Relaxed structures: Fm-3m Rh(110) on R-3c LaAlO3(10-14)

4 cells of Rh(110) on 1 of LaAlO3(10-14), with [1-10] along [1-210]; the film is strained by −0.3% and −0.4% in the plane and +0.5% along its normal. The learned potential PET-MAD placed the film on the substrate, for up to three pairs of terminations. DFT then relaxed up to 6 Å on each side of the interface, with the rest of the substrate held and the rest of the film rigid, and the same atoms of each slab alone.

The interface (Al14La14O42Rh36), relaxed in r2SCAN+rVV10:
106
Lattice="5.3496 0 0 0 7.5583 0 0 0 44.8" pbc="T T F"
O 1.676 3.75 7.16
O 3.669 7.53 7.162
O 0.037 1.844 8.133
La 2.666 1.843 8.11
La 2.683 5.625 8.11
O 5.315 5.625 8.131
Al 0.211 3.741 8.251
Al 5.137 7.52 8.252
O 3.907 3.704 9.261
O 1.441 7.483 9.265
O 4.159 0.001 9.761
O 1.188 3.781 9.76
O 2.598 1.855 10.838
Al 2.676 3.744 10.843
O 2.753 5.633 10.838
Al 2.672 7.523 10.844
La 0.007 1.851 10.864
La 5.341 5.63 10.864
O 4.128 3.674 12.057
O 1.222 7.453 12.058
O 3.88 0.045 12.325
O 1.469 3.824 12.325
O 0.15 1.861 13.519
La 2.675 1.861 13.519
Al 0 3.75 13.519
La 2.675 5.64 13.519
O 5.199 5.64 13.519
Al 0 7.53 13.519
O 3.937 3.647 14.779
O 1.413 7.427 14.779
O 4.087 0.081 14.929
O 1.262 3.861 14.929
La 0 1.868 16.189
O 2.524 1.868 16.189
Al 2.675 3.758 16.189
La 0 5.647 16.189
O 2.825 5.647 16.189
Al 2.675 7.537 16.189
O 4.087 3.655 17.448
O 1.262 7.434 17.448
O 3.937 0.089 17.599
O 1.413 3.868 17.599
O 0.15 1.875 18.858
La 2.675 1.875 18.858
Al 0 3.765 18.858
La 2.675 5.654 18.858
O 5.199 5.654 18.858
Al 0 7.544 18.858
O 3.882 3.691 20.058
O 1.467 7.471 20.058
O 4.129 0.062 20.334
O 1.22 3.841 20.334
La 0.007 1.89 21.515
Al 2.692 3.772 21.544
La 5.342 5.669 21.515
Al 2.657 7.551 21.544
O 2.598 1.883 21.552
O 2.751 5.663 21.551
O 4.188 3.74 22.635
O 1.161 7.518 22.635
O 3.836 0.031 23.128
O 1.513 3.81 23.127
O 0.037 1.89 24.142
Al 5.259 3.776 24.104
O 5.312 5.669 24.143
Al 0.09 7.556 24.104
La 2.666 1.892 24.307
La 2.682 5.671 24.307
O 3.794 3.766 25.177
O 1.554 7.546 25.178
Rh 4.023 0.01 27.12
Rh 1.308 3.789 27.119
Rh 1.329 0.009 27.161
Rh 4.001 3.789 27.162
Rh 2.665 1.899 28.383
Rh 5.34 1.898 28.408
Rh 2.665 5.678 28.383
Rh 5.34 5.677 28.408
Rh 1.331 0.009 29.736
Rh 3.998 3.788 29.736
Rh 4.001 0.009 29.781
Rh 1.328 3.788 29.782
Rh 2.665 1.899 31.104
Rh 5.34 1.899 31.105
Rh 2.665 5.678 31.104
Rh 5.34 5.678 31.105
Rh 1.327 0.009 32.455
Rh 4.002 0.009 32.455
Rh 1.327 3.788 32.455
Rh 4.002 3.788 32.455
Rh 2.665 1.899 33.751
Rh 5.34 1.899 33.751
Rh 2.665 5.678 33.751
Rh 5.34 5.678 33.751
Rh 1.329 0.01 35.123
Rh 4.004 0.01 35.123
Rh 1.329 3.789 35.123
Rh 4.004 3.789 35.123
Rh 2.666 1.899 36.486
Rh 5.341 1.899 36.486
Rh 2.666 5.678 36.486
Rh 5.341 5.678 36.486
Rh 1.333 0.007 37.695
Rh 4.007 0.007 37.695
Rh 1.333 3.786 37.695
Rh 4.007 3.786 37.695

The strained slab of Fm-3m Rh(110) alone (Rh36), relaxed in r2SCAN+rVV10:
36
Lattice="5.3496 0 0 0 7.5583 0 0 0 24" pbc="T T F"
Rh 1.326 0.011 6.748
Rh 4.001 0.011 6.748
Rh 1.326 3.791 6.748
Rh 4.001 3.791 6.748
Rh 2.663 1.901 7.97
Rh 5.338 1.901 7.97
Rh 2.663 5.68 7.97
Rh 5.338 5.68 7.97
Rh 1.325 0.012 9.322
Rh 4 0.012 9.322
Rh 1.325 3.791 9.322
Rh 4 3.791 9.322
Rh 2.663 1.901 10.681
Rh 5.337 1.901 10.681
Rh 2.663 5.68 10.681
Rh 5.337 5.68 10.681
Rh 1.325 0.012 12.011
Rh 4 0.012 12.011
Rh 1.325 3.791 12.011
Rh 4 3.791 12.011
Rh 2.663 1.901 13.307
Rh 5.338 1.901 13.307
Rh 2.663 5.68 13.307
Rh 5.338 5.68 13.307
Rh 1.326 0.013 14.68
Rh 4.001 0.013 14.68
Rh 1.326 3.792 14.68
Rh 4.001 3.792 14.68
Rh 2.664 1.901 16.042
Rh 5.339 1.901 16.042
Rh 2.664 5.68 16.042
Rh 5.339 5.68 16.042
Rh 1.33 0.009 17.252
Rh 4.005 0.009 17.252
Rh 1.33 3.788 17.252
Rh 4.005 3.788 17.252

The interface (Al14La14O42Rh36), relaxed in r2SCAN+rVV10:
106
Lattice="5.3496 0 0 0 7.5583 0 0 0 44.8" pbc="T T F"
O 4.331 3.742 7.156
O 4.316 7.544 7.2
O 2.484 1.871 8.064
O 2.603 5.635 8.124
La 5.268 5.641 8.121
La 5.292 1.87 8.157
Al 2.841 3.738 8.246
Al 2.821 7.549 8.269
O 1.249 7.492 9.346
O 1.307 3.794 9.422
O 3.873 0.053 9.739
O 3.935 3.668 9.672
O 5.26 5.645 10.843
O 0.126 1.863 10.882
La 2.646 1.879 10.907
Al 5.344 3.751 10.863
La 2.647 5.626 10.86
Al 0.007 7.535 10.861
O 1.434 7.44 12.104
O 4.011 3.67 12.217
O 1.331 3.849 12.206
O 4.123 0.06 12.324
La 0 1.868 13.537
O 2.524 1.868 13.537
Al 2.675 3.758 13.537
La 0 5.647 13.537
O 2.825 5.647 13.537
Al 2.675 7.537 13.537
O 4.087 3.655 14.797
O 1.262 7.434 14.797
O 3.937 0.089 14.947
O 1.413 3.868 14.947
O 0.15 1.875 16.207
La 2.675 1.875 16.207
Al 0 3.765 16.207
La 2.675 5.654 16.207
O 5.199 5.654 16.207
Al 0 7.544 16.207
O 3.937 3.662 17.467
O 1.413 7.441 17.467
O 4.087 0.096 17.617
O 1.262 3.875 17.617
La 0 1.882 18.877
O 2.524 1.882 18.877
Al 2.675 3.772 18.877
La 0 5.662 18.877
O 2.825 5.662 18.877
Al 2.675 7.551 18.877
O 4.118 3.67 20.099
O 4.006 0.101 20.205
O 1.33 7.459 20.227
O 1.434 3.87 20.331
La 2.656 1.877 21.501
O 5.223 5.664 21.547
O 0.137 1.889 21.575
Al 5.332 3.786 21.564
La 2.657 5.681 21.568
Al 5.317 7.546 21.564
O 3.84 3.689 22.686
O 3.902 0.091 22.759
O 1.228 7.47 23.033
O 1.171 3.866 23.099
Al 2.741 0.007 24.145
Al 2.735 3.771 24.125
O 2.466 1.889 24.216
La 5.349 1.883 24.248
O 2.659 5.667 24.213
La 0.013 5.675 24.429
O 4.208 0.046 25.225
O 4.215 3.735 25.188
Rh 1.613 3.769 27.122
Rh 1.61 7.538 27.109
Rh 4.284 3.766 27.182
Rh 4.282 7.54 27.2
Rh 0.288 1.873 28.404
Rh 2.942 1.874 28.44
Rh 0.288 5.655 28.402
Rh 2.945 5.655 28.437
Rh 1.613 3.764 29.786
Rh 4.29 3.763 29.766
Rh 1.613 7.543 29.787
Rh 4.289 7.544 29.776
Rh 0.27 1.875 31.127
Rh 2.951 1.875 31.131
Rh 0.27 5.652 31.125
Rh 2.951 5.653 31.13
Rh 1.61 3.764 32.478
Rh 4.285 3.764 32.478
Rh 1.61 7.543 32.478
Rh 4.285 7.543 32.478
Rh 0.273 1.874 33.774
Rh 2.948 1.874 33.774
Rh 0.273 5.653 33.774
Rh 2.948 5.653 33.774
Rh 1.612 3.765 35.147
Rh 4.287 3.765 35.147
Rh 1.612 7.544 35.147
Rh 4.287 7.544 35.147
Rh 0.274 1.874 36.509
Rh 2.949 1.874 36.509
Rh 0.274 5.653 36.509
Rh 2.949 5.653 36.509
Rh 1.616 3.761 37.718
Rh 4.29 3.761 37.718
Rh 1.616 7.54 37.718
Rh 4.29 7.54 37.718

The interface (Al14La14O42Rh36), relaxed in r2SCAN+rVV10:
106
Lattice="5.3496 0 0 0 7.5583 0 0 0 44.8" pbc="T T F"
O 3.652 3.746 7.266
O 1.693 7.523 7.263
O 0.055 1.879 8.227
La 2.665 1.887 8.23
La 2.684 5.663 8.23
O 5.296 5.656 8.229
Al 5.129 3.759 8.351
Al 0.22 7.539 8.35
O 3.93 0.034 9.408
O 1.417 3.813 9.413
O 4.14 3.696 9.84
O 1.208 7.476 9.839
La 0.002 1.863 10.979
O 2.571 1.865 10.957
Al 2.689 3.753 10.963
O 2.78 5.645 10.955
La 5.347 5.641 10.98
Al 2.66 7.532 10.962
O 4.055 0.058 12.252
O 1.296 3.838 12.254
O 3.959 3.661 12.362
O 1.392 7.439 12.364
O 0.15 1.861 13.637
La 2.675 1.861 13.637
Al 0 3.75 13.637
La 2.675 5.64 13.637
O 5.199 5.64 13.637
Al 0 7.53 13.637
O 3.937 3.647 14.897
O 1.413 7.427 14.897
O 4.087 0.081 15.047
O 1.262 3.861 15.047
La 0 1.868 16.307
O 2.524 1.868 16.307
Al 2.675 3.758 16.307
La 0 5.647 16.307
O 2.825 5.647 16.307
Al 2.675 7.537 16.307
O 4.087 3.655 17.567
O 1.262 7.434 17.567
O 3.937 0.089 17.717
O 1.413 3.868 17.717
O 0.15 1.875 18.977
La 2.675 1.875 18.977
Al 0 3.765 18.977
La 2.675 5.654 18.977
O 5.199 5.654 18.977
Al 0 7.544 18.977
O 3.978 0.08 20.273
O 1.371 3.86 20.273
O 4.044 3.674 20.366
O 1.304 7.453 20.366
La 0.002 1.874 21.635
La 5.346 5.653 21.635
O 2.562 1.87 21.66
Al 2.639 3.762 21.663
O 2.786 5.649 21.661
Al 2.709 7.541 21.663
O 4.141 0.044 22.828
O 1.207 3.822 22.828
O 3.853 3.696 23.199
O 1.494 7.475 23.199
O 0.072 1.863 24.23
Al 0.069 3.757 24.227
O 5.275 5.642 24.23
Al 5.278 7.536 24.227
La 2.658 1.859 24.419
La 2.689 5.638 24.419
O 1.486 3.778 25.415
O 3.859 7.557 25.415
Rh 0.041 3.747 27.018
Rh 5.302 7.526 27.019
Rh 2.692 3.745 27.083
Rh 2.651 7.524 27.082
Rh 1.323 1.843 28.354
Rh 4.019 1.871 28.354
Rh 1.324 5.65 28.354
Rh 4.019 5.622 28.355
Rh 2.678 3.746 29.667
Rh 5.34 3.746 29.677
Rh 0.003 7.525 29.677
Rh 2.664 7.525 29.666
Rh 1.334 1.856 31.035
Rh 4.008 1.857 31.035
Rh 1.334 5.636 31.035
Rh 4.008 5.635 31.035
Rh 2.671 3.745 32.38
Rh 5.346 3.745 32.38
Rh 2.671 7.525 32.38
Rh 5.346 7.525 32.38
Rh 1.334 1.856 33.676
Rh 4.009 1.856 33.676
Rh 1.334 5.635 33.676
Rh 4.009 5.635 33.676
Rh 2.673 3.746 35.05
Rh 5.347 3.746 35.05
Rh 2.673 7.526 35.05
Rh 5.347 7.526 35.05
Rh 1.335 1.856 36.411
Rh 4.01 1.856 36.411
Rh 1.335 5.635 36.411
Rh 4.01 5.635 36.411
Rh 0.002 3.743 37.621
Rh 2.676 3.743 37.621
Rh 0.002 7.522 37.621
Rh 2.676 7.522 37.621
